Relaxed point defects in ScAl3N4 (Cm)

Each is one defect in a periodic cell, named by the atoms that it adds and removes. Nearby atoms may have rearranged, and its site needn't be the most stable one. Unless it was free, the lattice is the bulk crystal's, which may come from another functional.

One interstitial Ca atom (Al24CaN32Sc8, net moment 2 μB), relaxed in r2SCAN with the lattice free:
65
Lattice="2.7018 -6.4115 -4.9395 -2.7017 -6.4115 4.9395 -17.222 -0.0001 9.7452" pbc="T T T"
Al 1.299 -8.014 -2.542
Al 1.191 -4.822 -2.502
N -2.045 -6.541 -1.134
Al -2.732 -8.217 -0.414
Al -2.624 -4.822 -0.357
Sc -0.128 -6.334 -0.051
Sc -0.128 -3.31 -0.051
N -5.781 -6.485 1.09
N -3.172 -11.233 1.38
N -3.113 -8.068 1.453
N -3.109 -4.822 1.468
N -3.113 -1.576 1.453
Al -4.075 -9.639 1.926
Al -4.093 -6.446 1.993
Al -4.093 -3.198 1.993
Al -7.238 -6.458 2.296
Al -1.402 -8.041 2.398
Al -1.363 -4.822 2.375
Al -6.451 -9.517 2.93
N -6.967 -4.822 3.234
N -7.006 -11.233 3.547
N -7.075 -7.91 3.515
N -7.075 -1.734 3.515
N -10.54 -8.046 3.746
N -4.746 -9.515 3.806
N -10.463 -4.822 3.847
N -4.463 -6.4 3.873
N -4.463 -3.244 3.873
Al -11.526 -6.47 4.187
Al -5.371 -4.822 4.341
Al -5.434 -7.838 4.526
Sc -8.429 -4.822 4.589
Sc -8.651 -11.233 4.842
Sc -8.705 -7.907 4.814
Sc -14.425 -6.447 4.823
Sc -8.705 -1.737 4.814
N -8.483 -9.57 6.029
N -14.537 -8.101 5.983
N -12.194 -6.377 6.031
N -14.714 -4.822 5.997
N -12.194 -3.267 6.031
N -8.54 -6.353 6.16
N -8.54 -3.291 6.16
N -11.706 -9.603 6.302
Ca -10.481 -4.822 6.256
Al -12.808 -8.023 6.791
Al -13.088 -4.822 6.828
Al -12.808 -1.621 6.791
Al -12.676 -11.233 6.87
Al -6.777 -6.417 6.866
Al -9.939 -9.598 7.236
Al -9.153 -6.539 7.869
N -15.817 -9.633 8.147
N -15.833 -6.43 8.277
N -15.833 -3.214 8.277
N -13.242 -8.01 8.686
N -13.232 -4.822 8.731
Al -14.228 -9.586 9.127
Al -14.166 -6.428 9.264
Al -14.166 -3.215 9.264
Sc -17.127 -9.608 9.762
N -17.239 -7.954 10.922
N -17.043 -4.822 11.034
N -14.408 -6.452 11.241
N -18.519 -6.422 13.087
